Relaxed structures from a DFT study of an O vacancy holding one H in amorphous In-Ga-Zn oxide (In:Ga:Zn = 5:1:6)

They can include metastable forms and reference structures, such as a clean host or a free molecule. Learned potentials proposed many of the starting structures, and made any amorphous part.

A periodic cell (Ga6In30O90Zn36), relaxed in r2SCAN:
162
Lattice="12.6607 0 0 0 12.6607 0 0 0 12.6607" pbc="T T T"
O 7.778 0.246 0.086
O 10.06 3.885 0.108
Zn 0.432 7.014 0.131
Zn 2.436 2.237 0.232
O 5.685 7.026 0.281
O 11.251 7.845 0.327
O 2.184 11.919 0.253
O 2.876 4.173 0.549
O 6.902 3.635 0.629
In 3.809 6.057 0.56
Zn 5.489 2.377 0.669
In 2.59 9.828 0.652
O 6.909 9.507 0.807
In 6.233 11.493 0.784
In 11.641 0.268 1.34
In 6.851 5.63 1.32
O 3.265 7.872 1.441
O 8.614 6.923 1.539
O 11.901 2.363 1.575
Zn 5.157 8.586 1.61
O 4.457 10.47 1.57
Zn 9.737 10.587 1.674
O 11.673 10.045 1.781
Zn 8.206 0.791 1.895
Ga 10.288 3.288 1.859
O 2.339 1.8 2.109
O 0.566 6.743 2.068
Zn 2.384 12.487 2.177
O 4.816 5.189 2.252
Zn 7.713 8.469 2.333
O 9.924 12.464 2.346
Zn 11.642 8.035 2.394
O 8.839 2.442 2.543
O 5.355 2.492 2.582
O 2.046 10.077 2.641
O 6.536 12.558 2.628
In 3.425 3.608 2.797
O 0.392 12.536 2.773
Zn 0.022 5.134 2.947
O 10.806 4.653 2.965
Zn 7.218 3.273 3.182
Zn 9.447 6.023 3.224
In 2.133 7.829 3.235
O 5.993 7.78 3.175
O 8.598 9.977 3.155
O 7.58 5.183 3.27
In 0.528 2.031 3.392
In 0.216 10.494 3.497
O 1.449 3.938 3.588
Zn 4.037 10.445 3.566
O 3.495 12.333 3.849
Zn 4.884 6.291 3.857
O 10.452 7.574 3.924
In 5.122 1.011 4.033
Zn 7.364 11.32 3.961
O 2.957 6.034 4.097
O 0.326 8.437 4.133
O 11.256 2.029 4.399
In 10.363 0.148 4.469
O 3.634 8.751 4.582
O 11.067 10.785 4.58
O 5.776 10.549 4.73
O 8.373 0.06 4.879
O 3.89 2.716 4.851
O 6.919 2.632 5.03
Zn 10.641 3.822 5.029
Zn 5.838 8.629 4.969
In 9.515 9.229 4.989
O 12.467 5.184 5.122
Zn 7.652 6.079 5.063
Ga 1.716 5.298 5.226
O 1.038 1.184 5.257
O 7.764 8.014 5.331
Zn 2.335 12.356 5.431
O 9.353 5.229 5.464
O 1.257 10.706 5.518
O 5.739 5.614 5.629
In 11.975 7.148 5.561
Zn 5.393 3.662 5.658
Ga 7.55 1.222 6.019
O 5.807 0.445 6.083
Zn 2.327 2.318 6.172
O 1.416 7.06 6.283
In 2.438 9.026 6.264
In 12.075 10.717 6.511
Zn 5.439 11.206 6.524
Zn 12.165 1.425 6.557
O 11.168 8.799 6.58
O 8.658 10.348 6.645
O 10.985 12.51 6.629
O 2.041 4.184 6.657
O 10.943 3.031 6.949
O 5.549 8.224 7.039
O 3.042 0.671 7.055
O 3.63 10.631 7.135
Ga 5.344 6.427 7.248
Zn 7.514 8.875 7.223
Zn 9.471 5.462 7.355
Zn 4.818 1.328 7.541
O 5.28 3.275 7.618
O 8.378 1.144 7.666
In 12.612 4.111 7.707
O 11.347 6.01 7.697
O 0.737 2.159 7.939
In 9.254 11.857 7.946
O 8.689 7.441 8.012
Zn 3.374 4.165 8.137
O 3.783 6.049 8.134
Zn 1.781 6.74 8.209
O 6.185 10.583 8.257
O 0.499 11.007 8.343
O 8.502 4.13 8.448
O 2.552 8.506 8.382
In 10.709 8.077 8.542
In 2.553 11.891 8.519
In 9.86 2.472 8.715
Ga 6.695 3.883 8.713
O 6.285 5.735 8.771
In 4.52 9.333 8.772
O 1.152 5.172 9.143
O 10.4 10.093 9.162
O 4.857 0.612 9.329
O 10.667 0.165 9.39
O 12.657 7.84 9.424
Ga 11.75 11.359 9.526
Zn 1.561 2.037 9.622
O 11.424 3.702 9.736
O 3.176 3.254 9.804
In 7.866 6.775 9.796
In 6.292 11.923 9.855
In 11.947 5.829 10.02
Zn 4.606 6.462 9.956
O 8.298 11.654 9.962
O 5.632 8.099 10.096
In 1.369 9.259 10.083
O 3.144 10.479 10.081
O 2.052 0.29 10.257
O 6.463 3.122 10.345
O 10.14 6.774 10.258
Zn 4.729 2.251 10.466
Zn 9.121 9.99 10.744
O 9.354 2.122 10.758
O 12.629 10.754 11.021
In 1.999 4.536 11.139
O 3.267 6.179 11.21
O 8.252 8.384 11.166
In 9.46 0.128 11.397
O 1.046 2.588 11.519
Zn 3.604 12.283 11.452
O 7.964 5.649 11.579
O 5.331 11.389 11.585
Zn 0.76 12.479 11.629
In 11.626 2.937 11.729
In 8.153 3.562 11.651
Zn 6.407 8.531 11.838
O 0.167 5.354 11.858
O 11.614 0.671 11.995
O 4.202 1.534 12.231
O 1.263 8.715 12.157
In 9.515 6.973 12.299
O 9.971 10.828 12.332
Zn 11.779 9.704 12.481

A periodic cell (Ga6HIn30O89Zn36, charge +1), relaxed in r2SCAN:
162
Lattice="12.6607 0 0 0 12.6607 0 0 0 12.6607" pbc="T T T"
O 7.561 0.822 0.028
Zn 0.472 7.004 0.13
Zn 2.433 2.195 0.219
O 10.042 3.8 0.171
O 2.132 12.015 0.207
O 5.631 6.935 0.331
In 2.8 9.834 0.487
Zn 5.801 1.986 0.629
O 2.759 4.14 0.582
In 3.757 5.965 0.618
O 11.257 7.944 0.55
In 6.953 11.488 0.559
O 6.886 3.623 0.692
O 6.558 9.484 0.922
In 6.862 5.6 1.331
In 11.693 0.201 1.358
O 3.213 7.793 1.519
O 11.721 10.621 1.498
O 8.589 6.963 1.61
Zn 5.021 8.481 1.628
O 11.936 2.341 1.653
Zn 9.762 10.657 1.752
Ga 10.315 3.248 1.919
Zn 8.199 0.922 1.991
O 0.631 6.621 2.037
O 2.345 1.77 2.114
Zn 2.382 12.459 2.156
O 4.787 5.117 2.313
O 9.881 12.573 2.34
Zn 7.612 8.455 2.424
O 5.414 2.335 2.527
Zn 11.659 7.757 2.497
O 2.257 10.25 2.535
O 6.665 12.407 2.454
Zn 0.084 4.934 2.646
O 8.858 2.525 2.709
In 3.49 3.476 2.73
O 0.44 12.569 2.859
O 10.867 4.666 2.978
O 8.606 9.944 3.148
Zn 7.148 3.301 3.179
O 5.892 7.786 3.226
O 7.527 5.209 3.306
Zn 9.42 5.967 3.297
In 2.132 7.784 3.293
In 0.536 1.993 3.429
In 0.272 10.521 3.373
O 1.453 3.923 3.565
Zn 3.898 10.468 3.825
Zn 4.854 6.23 3.904
O 0.267 8.483 3.916
Zn 7.341 11.311 3.93
O 3.535 12.367 3.873
O 10.465 7.5 4.03
In 5.116 1.06 4.121
O 2.931 6.069 4.214
In 10.321 0.162 4.446
O 11.263 2.025 4.47
O 11.08 10.789 4.474
O 3.562 8.754 4.659
O 5.74 10.555 4.715
O 3.879 2.75 4.826
O 8.32 0.07 4.88
O 6.832 2.629 5.03
Zn 10.62 3.819 5.034
Zn 5.807 8.628 5.018
In 9.533 9.241 5.003
Ga 1.703 5.092 5.113
Zn 7.604 6.106 5.093
O 1.033 1.219 5.304
O 7.759 8.045 5.328
O 12.49 5.076 5.414
O 9.318 5.232 5.441
O 1.258 10.725 5.437
Zn 2.304 12.409 5.415
In 11.957 7.116 5.633
Zn 5.337 3.714 5.69
O 5.723 5.656 5.701
Ga 7.526 1.251 6.027
O 5.782 0.473 6.149
Zn 2.262 2.336 6.296
O 1.292 7.269 6.338
In 2.376 9.084 6.346
In 12.077 10.757 6.426
Zn 12.086 1.489 6.53
Zn 5.411 11.236 6.506
O 11.154 8.854 6.57
O 10.957 12.521 6.588
O 2.146 4.222 6.656
O 8.668 10.376 6.659
O 10.874 3.095 6.953
O 3.038 0.693 7.056
O 5.56 8.28 7.072
O 3.599 10.672 7.139
Zn 7.529 8.9 7.236
Zn 9.416 5.569 7.317
Ga 5.322 6.488 7.318
Zn 4.768 1.423 7.567
In 12.587 4.226 7.59
O 8.337 1.199 7.68
O 5.258 3.35 7.655
O 11.27 6.12 7.719
O 0.695 2.263 7.877
In 9.259 11.92 7.923
O 8.685 7.486 8.06
Zn 3.352 4.261 8.194
O 3.745 6.146 8.182
Zn 1.716 6.824 8.223
O 6.174 10.655 8.235
O 0.449 10.989 8.319
O 8.453 4.285 8.483
O 2.556 8.574 8.481
In 2.491 11.939 8.505
In 10.711 8.159 8.566
In 9.804 2.611 8.683
Ga 6.65 3.981 8.759
In 4.512 9.413 8.774
O 6.244 5.834 8.873
O 1.109 5.213 9.108
O 10.305 10.112 9.28
O 10.646 0.181 9.38
O 4.754 0.712 9.38
O 12.655 7.89 9.443
Ga 11.704 11.362 9.514
Zn 1.463 2.113 9.588
O 11.394 3.77 9.721
In 6.29 12.129 9.668
O 3.117 3.296 9.825
In 7.969 6.71 9.848
In 11.915 5.861 10.002
Zn 4.503 6.572 10.018
O 8.241 11.775 9.95
In 1.367 9.33 10.1
O 3.189 10.632 10.124
O 1.905 0.347 10.188
O 5.469 8.227 10.196
O 6.453 3.173 10.369
O 10.162 6.889 10.365
Zn 4.694 2.387 10.533
O 9.337 2.229 10.692
Zn 8.95 10.063 10.759
O 12.566 10.786 11.032
In 1.923 4.541 11.156
O 8.181 8.405 11.239
O 3.191 6.178 11.281
In 9.389 0.28 11.362
Zn 3.5 12.437 11.407
O 0.982 2.585 11.523
H 5.066 10.579 11.534
O 5.483 11.46 11.588
Zn 0.674 12.551 11.623
In 11.563 2.943 11.687
In 8.127 3.559 11.726
O 8.019 5.669 11.675
O 0.095 5.379 11.864
Zn 6.346 8.392 11.899
O 11.475 0.686 12.016
O 4.217 1.508 12.219
O 1.225 8.735 12.185
In 9.522 7.079 12.394
O 9.066 11.072 12.529
Zn 12.119 9.63 12.57

A periodic cell (Ga6HIn30O89Zn36, charge +1), relaxed in HSE06:
162
Lattice="12.6607 0 0 0 12.6607 0 0 0 12.6607" pbc="T T T"
Zn 0.502 7.025 0.147
Zn 2.423 2.156 0.236
O 10.047 3.664 0.169
O 2.1 12.095 0.197
O 5.655 6.872 0.331
O 11.249 7.954 0.536
In 2.878 9.854 0.501
In 7.002 11.429 0.483
O 2.778 4.113 0.596
In 3.772 5.942 0.638
Zn 5.784 1.946 0.669
O 6.876 3.587 0.692
O 6.607 9.43 0.879
In 6.878 5.555 1.334
In 11.714 0.188 1.361
O 11.738 10.622 1.502
O 8.597 6.93 1.594
O 3.229 7.745 1.556
Zn 5.046 8.452 1.607
O 11.95 2.301 1.704
Zn 9.775 10.655 1.745
Zn 8.226 0.897 1.909
Ga 10.325 3.193 1.93
O 2.355 1.762 2.145
O 0.616 6.615 2.05
Zn 2.379 12.448 2.162
O 4.779 5.089 2.336
O 6.739 12.337 2.322
O 9.907 12.565 2.33
Zn 7.623 8.44 2.395
Zn 11.659 7.763 2.479
O 2.265 10.295 2.532
O 5.427 2.282 2.574
Zn 0.075 4.917 2.622
O 8.853 2.484 2.699
In 3.491 3.461 2.72
O 0.438 12.566 2.872
O 10.86 4.634 2.962
O 8.618 9.926 3.141
Zn 7.166 3.269 3.219
O 5.897 7.783 3.235
O 7.531 5.189 3.294
Zn 9.434 5.952 3.295
In 2.136 7.778 3.301
In 0.281 10.53 3.376
In 0.537 1.971 3.45
O 1.44 3.903 3.547
Zn 3.896 10.483 3.825
Zn 4.824 6.241 3.9
O 0.279 8.498 3.886
Zn 7.324 11.323 3.865
O 3.535 12.387 3.923
O 10.479 7.503 4.023
In 5.023 1.14 4.226
O 2.904 6.083 4.251
In 10.29 0.155 4.435
O 11.248 2.005 4.501
O 11.073 10.796 4.467
O 3.54 8.77 4.663
O 5.742 10.574 4.706
O 3.863 2.834 4.834
O 8.292 0.074 4.868
Zn 10.611 3.822 5.021
Zn 5.831 8.652 5.013
In 9.534 9.247 4.993
O 6.823 2.663 5.077
Ga 1.707 5.027 5.082
Zn 7.577 6.112 5.066
O 1.016 1.228 5.326
O 7.779 8.049 5.328
O 12.506 5.115 5.399
O 9.294 5.228 5.412
O 1.23 10.738 5.439
Zn 2.282 12.417 5.439
In 11.994 7.157 5.588
Zn 5.332 3.761 5.732
O 5.711 5.702 5.723
Ga 7.517 1.256 6.022
O 5.762 0.513 6.173
In 2.369 9.12 6.347
Zn 2.184 2.332 6.39
O 1.259 7.366 6.373
In 12.05 10.761 6.41
Zn 12.033 1.507 6.527
Zn 5.396 11.26 6.491
O 11.152 8.853 6.553
O 10.936 12.518 6.576
O 2.12 4.229 6.665
O 8.693 10.373 6.681
O 10.852 3.147 6.96
O 3.026 0.716 7.095
O 5.591 8.315 7.085
O 3.566 10.707 7.115
Zn 7.578 8.867 7.232
Zn 9.44 5.607 7.265
Ga 5.321 6.533 7.343
Zn 4.758 1.451 7.617
In 12.575 4.266 7.578
O 8.367 1.222 7.654
O 5.239 3.39 7.684
O 11.294 6.121 7.717
O 0.642 2.298 7.885
In 9.26 11.939 7.917
O 8.732 7.457 8.059
Zn 3.295 4.328 8.233
O 3.742 6.191 8.194
Zn 1.664 6.883 8.238
O 6.128 10.71 8.229
O 0.425 10.995 8.28
O 8.423 4.372 8.502
O 2.568 8.616 8.496
In 2.433 11.934 8.492
In 10.762 8.13 8.551
In 9.755 2.697 8.664
Ga 6.609 4.041 8.787
In 4.501 9.467 8.763
O 6.241 5.897 8.905
O 1.116 5.213 9.1
O 10.323 10.037 9.293
O 10.648 0.099 9.395
O 4.807 0.754 9.417
O 0.043 7.881 9.45
Ga 11.702 11.286 9.505
Zn 1.457 2.141 9.584
O 11.367 3.791 9.732
In 6.291 12.129 9.683
O 3.105 3.312 9.843
In 8.087 6.579 9.822
O 8.236 11.74 9.921
In 11.951 5.853 10.026
Zn 4.453 6.637 10.034
In 1.414 9.318 10.144
O 3.168 10.688 10.096
O 1.879 0.37 10.152
O 5.314 8.325 10.264
O 6.45 3.217 10.383
O 10.217 6.885 10.372
O 9.329 2.202 10.636
Zn 4.696 2.41 10.559
Zn 8.942 10.008 10.726
O 12.596 10.759 11.013
In 1.927 4.527 11.198
O 8.172 8.329 11.174
In 9.403 0.246 11.311
O 3.193 6.144 11.318
Zn 3.48 12.432 11.393
O 0.958 2.593 11.532
H 5.071 10.564 11.531
In 11.538 2.884 11.637
O 5.509 11.431 11.569
Zn 0.663 12.547 11.585
In 8.127 3.489 11.744
O 8.111 5.599 11.668
O 0.131 5.408 11.873
Zn 6.352 8.331 11.868
O 11.463 0.666 12.025
O 4.22 1.499 12.227
O 1.266 8.753 12.212
In 9.521 7.087 12.384
O 9.094 11.027 12.489
O 7.62 0.791 12.609
Zn 12.154 9.634 12.58

A periodic cell (Ga6HIn30O89Zn36, charge +1), relaxed in r2SCAN:
162
Lattice="12.6607 0 0 0 12.6607 0 0 0 12.6607" pbc="T T T"
O 7.847 0.311 0.067
Zn 0.387 7.032 0.104
O 10.079 3.806 0.154
Zn 2.291 2.363 0.339
O 5.628 7.009 0.284
O 2.182 12.026 0.266
O 11.236 7.957 0.54
In 2.598 9.845 0.54
O 2.627 4.285 0.64
In 3.738 6.037 0.567
Zn 5.491 2.485 0.741
O 6.964 3.642 0.671
In 6.356 11.638 0.668
O 6.493 9.583 0.929
In 6.87 5.643 1.278
In 11.767 0.154 1.364
O 3.205 7.882 1.479
O 11.969 2.318 1.632
O 8.571 7 1.577
Zn 5.027 8.483 1.632
Zn 9.811 10.638 1.647
O 11.863 10.577 1.558
Zn 8.245 0.823 1.925
Ga 10.339 3.214 1.903
O 0.655 6.624 2.007
O 2.377 1.842 2.184
O 4.807 5.17 2.213
Zn 2.405 12.518 2.227
O 9.941 12.514 2.32
Zn 7.622 8.506 2.372
Zn 11.709 7.81 2.474
O 5.382 2.532 2.64
O 8.859 2.459 2.618
Zn 0.096 4.931 2.594
O 2.318 10.293 2.577
O 6.507 12.544 2.572
In 3.422 3.63 2.886
O 10.88 4.653 2.939
O 0.479 12.583 2.915
O 8.624 9.986 3.078
Zn 7.238 3.302 3.211
Zn 9.456 5.972 3.197
O 5.926 7.781 3.191
O 7.575 5.213 3.26
In 2.16 7.687 3.289
In 0.323 10.498 3.394
In 0.516 2.01 3.475
O 1.39 3.949 3.64
Zn 4.942 6.199 3.866
O 0.325 8.447 3.931
Zn 3.916 10.449 3.86
Zn 7.346 11.31 3.912
O 3.554 12.364 3.905
O 10.487 7.486 3.976
In 5.147 1.059 4.079
O 2.998 5.92 4.142
In 10.366 0.121 4.434
O 11.237 2.01 4.426
O 11.115 10.75 4.479
O 3.568 8.686 4.644
O 5.759 10.52 4.718
O 8.36 0.04 4.833
O 3.886 2.728 4.891
In 9.559 9.235 4.93
O 6.912 2.611 5.043
Zn 5.859 8.598 4.979
Zn 10.663 3.784 5.074
Zn 7.695 6.073 5.064
Ga 1.675 5.189 5.218
O 1.031 1.208 5.348
O 7.807 8.015 5.265
O 1.287 10.689 5.449
Zn 2.307 12.398 5.425
O 12.442 4.987 5.475
O 9.39 5.223 5.467
O 5.791 5.592 5.638
In 11.883 7.003 5.628
Zn 5.4 3.65 5.696
Ga 7.578 1.2 6.01
O 5.828 0.437 6.106
O 1.336 7.071 6.218
Zn 2.323 2.312 6.283
In 2.357 9.015 6.303
In 12.091 10.691 6.428
O 11.176 8.781 6.53
Zn 5.456 11.22 6.527
Zn 12.136 1.387 6.614
O 8.666 10.339 6.594
O 10.979 12.451 6.598
O 2.121 4.187 6.689
O 10.921 2.968 6.982
O 5.614 8.183 7
O 3.099 0.655 7.051
O 3.631 10.596 7.148
Zn 7.578 8.846 7.168
Ga 5.375 6.384 7.256
Zn 9.398 5.455 7.372
Zn 4.861 1.345 7.565
In 12.597 4.111 7.646
O 8.375 1.112 7.662
O 5.29 3.296 7.658
O 11.232 6.057 7.741
In 9.245 11.833 7.929
O 0.75 2.159 7.959
O 3.784 6.101 8.124
O 8.64 7.44 8.062
Zn 3.401 4.199 8.161
Zn 1.736 6.725 8.167
O 6.173 10.602 8.264
O 0.544 10.992 8.282
O 8.496 4.11 8.448
O 2.516 8.503 8.402
In 10.669 8.104 8.514
In 2.572 11.907 8.492
In 4.585 9.223 8.633
In 9.841 2.449 8.715
Ga 6.708 3.897 8.747
O 6.282 5.741 8.81
O 1.084 5.184 9.113
O 10.385 10.118 9.126
O 10.679 0.168 9.36
O 4.873 0.702 9.381
O 12.619 7.817 9.355
Ga 11.774 11.371 9.446
Zn 1.583 2.039 9.636
O 11.381 3.719 9.724
O 3.152 3.308 9.826
In 6.264 11.958 9.848
In 7.816 6.841 9.881
In 11.845 5.822 9.981
Zn 4.577 6.447 9.97
O 8.27 11.671 9.966
O 5.628 8.084 10.088
In 1.298 9.193 10.069
O 3.264 10.332 10.052
O 2.115 0.259 10.251
O 10.123 6.929 10.346
O 6.494 3.179 10.398
Zn 4.743 2.384 10.474
Zn 9.086 9.987 10.695
O 9.375 2.117 10.761
H 3.828 10.6 10.812
O 0.006 10.772 10.936
In 1.903 4.575 11.12
O 3.226 6.179 11.214
O 8.148 8.46 11.285
In 9.524 0.111 11.375
O 1.014 2.595 11.509
Zn 3.591 0.042 11.646
O 5.167 11.496 11.614
Zn 0.753 12.5 11.605
In 11.571 2.877 11.679
In 8.203 3.576 11.682
O 8.004 5.684 11.653
O 0.074 5.402 11.829
Zn 6.28 8.546 11.872
O 11.614 0.656 12.011
O 1.15 8.733 12.149
O 4.157 1.797 12.281
O 9.935 10.779 12.289
In 9.51 7.102 12.368
Zn 11.81 9.754 12.447

A periodic cell (Ga6HIn30O89Zn36, charge +1), relaxed in HSE06:
162
Lattice="12.6607 0 0 0 12.6607 0 0 0 12.6607" pbc="T T T"
O 7.86 0.225 0.054
O 10.092 3.671 0.146
Zn 0.437 7.069 0.119
O 5.672 6.938 0.29
O 2.154 12.086 0.282
Zn 2.298 2.359 0.365
O 11.237 7.966 0.509
O 6.948 3.652 0.639
In 3.779 5.981 0.593
In 2.767 9.846 0.552
In 6.338 11.572 0.636
O 2.621 4.272 0.696
Zn 5.484 2.488 0.806
O 6.571 9.534 0.864
In 6.885 5.608 1.327
In 11.757 0.13 1.381
O 3.234 7.776 1.507
O 8.582 6.974 1.561
Zn 5.049 8.464 1.581
Zn 9.784 10.643 1.623
O 11.828 10.571 1.572
O 11.972 2.259 1.684
Zn 8.219 0.795 1.894
Ga 10.346 3.164 1.91
O 0.614 6.638 2.027
O 2.396 1.846 2.225
Zn 2.378 12.519 2.211
O 4.813 5.124 2.263
Zn 7.627 8.487 2.348
O 9.931 12.507 2.325
Zn 11.682 7.815 2.439
O 6.466 12.506 2.518
O 8.844 2.427 2.594
Zn 0.107 4.928 2.607
O 2.254 10.155 2.593
O 5.442 2.508 2.708
In 3.403 3.634 2.92
O 10.881 4.618 2.92
O 0.478 12.56 2.917
O 8.605 9.985 3.074
Zn 9.474 5.95 3.226
O 5.917 7.795 3.186
Zn 7.288 3.281 3.316
O 7.598 5.202 3.269
In 2.146 7.732 3.263
In 0.302 10.485 3.393
In 0.512 1.985 3.492
O 1.373 3.924 3.666
Zn 3.885 10.407 3.836
Zn 4.881 6.244 3.87
O 10.468 7.518 3.946
O 0.3 8.431 3.947
Zn 7.318 11.322 3.883
O 3.501 12.321 3.89
In 5.057 1.021 4.054
O 2.941 5.943 4.125
In 10.328 0.119 4.434
O 11.233 1.987 4.469
O 11.097 10.755 4.479
O 3.561 8.667 4.67
O 5.732 10.544 4.712
O 8.324 0.064 4.819
O 3.896 2.733 4.896
In 9.545 9.245 4.916
Zn 5.874 8.626 4.977
Zn 10.676 3.803 5.064
Zn 7.662 6.063 5.069
O 7.054 2.775 5.196
Ga 1.66 5.205 5.221
O 7.813 8.017 5.255
O 1.022 1.197 5.355
O 12.429 5.072 5.44
O 9.389 5.241 5.433
O 1.254 10.668 5.448
Zn 2.279 12.377 5.441
In 11.955 7.099 5.517
O 5.755 5.64 5.648
Zn 5.412 3.664 5.708
O 5.8 0.513 6.044
Ga 7.574 1.236 6.007
O 1.34 7.106 6.244
Zn 2.292 2.316 6.292
In 2.353 9.022 6.312
In 12.066 10.705 6.417
O 11.197 8.775 6.519
Zn 5.419 11.278 6.5
Zn 12.101 1.409 6.605
O 8.685 10.327 6.608
O 10.955 12.454 6.586
O 2.092 4.196 6.685
O 10.905 3.015 6.999
O 5.648 8.224 7.02
O 3.086 0.665 7.065
O 3.585 10.632 7.118
Zn 7.632 8.791 7.155
Zn 9.465 5.443 7.327
Ga 5.369 6.431 7.276
Zn 4.843 1.392 7.56
In 12.594 4.136 7.648
O 8.387 1.105 7.653
O 5.265 3.354 7.671
O 11.28 6.007 7.808
In 9.246 11.832 7.932
O 0.722 2.185 7.955
O 8.726 7.406 8.036
O 3.785 6.138 8.137
Zn 3.349 4.258 8.192
Zn 1.671 6.778 8.202
O 6.104 10.711 8.245
O 0.515 11.036 8.241
O 2.525 8.541 8.411
O 8.484 4.173 8.467
In 10.752 8.069 8.498
In 2.518 11.913 8.479
In 4.576 9.295 8.61
In 9.796 2.493 8.707
Ga 6.682 3.954 8.749
O 6.305 5.811 8.822
O 1.101 5.165 9.123
O 10.4 10.058 9.116
O 10.671 0.101 9.374
O 4.939 0.792 9.372
O 0.034 7.803 9.36
Ga 11.767 11.313 9.441
Zn 1.582 2.059 9.631
O 3.137 3.317 9.84
O 11.358 3.697 9.757
In 7.995 6.695 9.833
In 6.27 12.016 9.834
O 8.257 11.63 9.941
In 11.87 5.788 10.007
Zn 4.547 6.516 9.979
O 3.235 10.401 10.022
O 5.46 8.192 10.118
In 1.356 9.172 10.129
O 2.111 0.279 10.233
O 6.497 3.238 10.396
O 10.199 6.949 10.354
Zn 4.751 2.425 10.496
O 9.329 2.063 10.72
Zn 9.074 9.94 10.664
H 3.808 10.641 10.779
O 0.03 10.745 10.915
In 1.905 4.562 11.151
O 8.142 8.375 11.188
In 9.516 0.062 11.347
O 3.263 6.106 11.256
O 1 2.596 11.529
In 11.559 2.793 11.65
O 8.133 5.627 11.618
O 5.183 11.568 11.575
Zn 0.759 12.479 11.591
Zn 3.58 0.062 11.668
In 8.208 3.533 11.686
O 0.12 5.447 11.836
Zn 6.291 8.473 11.827
O 11.601 0.616 12.028
O 1.222 8.769 12.191
O 4.167 1.821 12.302
O 9.932 10.738 12.255
In 9.512 7.12 12.361
Zn 11.841 9.762 12.454

A periodic cell (Ga6HIn30O89Zn36, charge +1), relaxed in r2SCAN:
162
Lattice="12.6607 0 0 0 12.6607 0 0 0 12.6607" pbc="T T T"
O 10.039 3.85 0.132
Zn 0.336 6.95 0.136
O 8.048 0.326 0.202
Zn 2.19 2.45 0.346
O 5.596 7.136 0.256
O 2.07 11.958 0.293
In 3.695 6.143 0.528
O 11.215 7.919 0.529
In 2.077 9.869 0.628
Zn 5.362 2.546 0.66
O 6.908 3.637 0.668
O 2.597 4.373 0.658
In 6.504 11.709 0.775
O 6.421 9.674 1.073
In 6.835 5.687 1.186
In 11.785 0.17 1.363
O 3.157 8.063 1.411
O 8.528 7.038 1.543
O 11.993 10.534 1.509
O 11.941 2.322 1.632
Zn 5.004 8.51 1.667
Zn 9.838 10.652 1.66
Ga 10.335 3.256 1.873
O 0.661 6.641 2.044
Zn 8.336 0.841 2.068
O 4.791 5.248 2.127
O 2.335 1.844 2.152
Zn 2.396 12.551 2.276
Zn 7.598 8.549 2.374
O 10.02 12.487 2.387
Zn 11.704 7.861 2.473
O 5.298 2.566 2.579
O 2.353 10.421 2.589
O 8.87 2.531 2.652
O 6.566 12.614 2.675
In 3.402 3.678 2.829
O 10.788 4.706 2.907
Zn 0.007 5.066 2.92
O 0.451 12.604 2.941
Zn 7.182 3.343 3.096
O 8.646 10.002 3.087
O 7.499 5.262 3.219
Zn 9.398 6.038 3.157
O 5.914 7.8 3.212
In 2.18 7.686 3.29
In 0.515 2.042 3.471
In 0.328 10.544 3.455
O 1.44 3.942 3.64
Zn 5.019 6.162 3.834
O 0.347 8.493 3.904
Zn 3.951 10.513 3.916
O 10.466 7.537 3.956
Zn 7.376 11.319 3.971
O 3.568 12.411 3.954
In 5.17 1.109 4.074
O 3.046 5.934 4.121
O 11.253 2.047 4.438
In 10.432 0.131 4.487
O 11.133 10.751 4.523
O 3.55 8.734 4.594
O 5.787 10.514 4.735
O 8.421 0.062 4.828
O 6.866 2.563 4.941
O 3.878 2.767 4.891
Zn 10.613 3.81 5.04
Zn 5.857 8.592 5.004
In 9.54 9.255 4.962
O 12.439 5.168 5.106
Zn 7.697 6.098 5.053
Ga 1.693 5.233 5.196
O 1.046 1.203 5.336
O 7.802 8.033 5.3
O 9.346 5.215 5.477
O 1.297 10.698 5.474
Zn 2.34 12.392 5.521
O 5.808 5.574 5.619
In 11.9 7.083 5.627
Zn 5.421 3.645 5.684
Ga 7.594 1.213 5.973
O 5.871 0.404 6.099
Zn 2.343 2.322 6.234
O 1.374 7.084 6.176
In 2.419 9.041 6.313
In 12.109 10.707 6.482
Zn 12.161 1.406 6.605
O 11.154 8.809 6.552
O 8.638 10.375 6.603
Zn 5.518 11.186 6.57
O 10.998 12.472 6.63
O 1.993 4.193 6.682
O 10.951 3.026 6.945
O 5.55 8.175 6.989
O 3.078 0.685 7.11
O 3.67 10.614 7.137
Ga 5.392 6.378 7.235
Zn 7.515 8.903 7.23
Zn 9.413 5.46 7.381
O 8.417 1.163 7.614
Zn 4.9 1.26 7.564
O 5.311 3.204 7.626
In 12.592 4.089 7.739
O 11.281 6.057 7.67
O 0.721 2.146 7.979
O 3.796 5.98 8.049
In 9.196 11.857 7.968
Zn 3.415 4.092 8.084
Zn 1.84 6.653 8.084
O 8.61 7.454 8.068
O 2.562 8.423 8.347
O 6.213 10.513 8.279
O 0.531 10.946 8.328
O 8.507 4.091 8.437
In 10.617 8.124 8.53
In 2.775 11.917 8.639
In 9.861 2.463 8.688
Ga 6.721 3.818 8.725
O 6.294 5.646 8.742
In 4.556 9.228 8.755
O 1.101 5.23 9.123
O 10.306 10.13 9.147
O 4.803 0.492 9.335
O 10.679 0.16 9.377
O 12.552 7.91 9.386
Ga 11.741 11.329 9.453
Zn 1.562 2.027 9.637
O 11.39 3.765 9.681
O 3.146 3.268 9.77
Zn 4.578 6.317 9.899
In 7.729 6.839 9.869
In 11.885 5.902 9.964
O 5.669 7.892 9.991
In 1.344 9.265 9.962
O 8.227 11.743 9.989
O 3.204 10.366 10.074
In 6.143 11.722 10.06
O 2.057 0.293 10.314
O 10.083 6.851 10.317
Zn 4.703 2.229 10.422
O 6.465 3.067 10.361
O 9.412 2.155 10.749
Zn 8.964 10.026 10.709
H 6.135 10.113 11.042
O 12.609 10.745 10.97
In 1.917 4.565 11.093
O 3.243 6.151 11.17
O 8.166 8.421 11.3
In 9.535 0.133 11.366
O 0.962 2.64 11.49
Zn 0.669 12.49 11.563
Zn 3.472 0.034 11.723
In 11.538 2.946 11.653
In 8.151 3.54 11.675
O 7.92 5.658 11.654
O 0.058 5.367 11.801
Zn 6.26 8.648 11.809
O 5.252 12.165 11.94
O 11.598 0.677 12.023
O 1.13 8.606 12.041
O 3.973 1.94 12.231
In 9.487 7.055 12.336
O 9.9 10.745 12.318
Zn 11.67 9.705 12.381
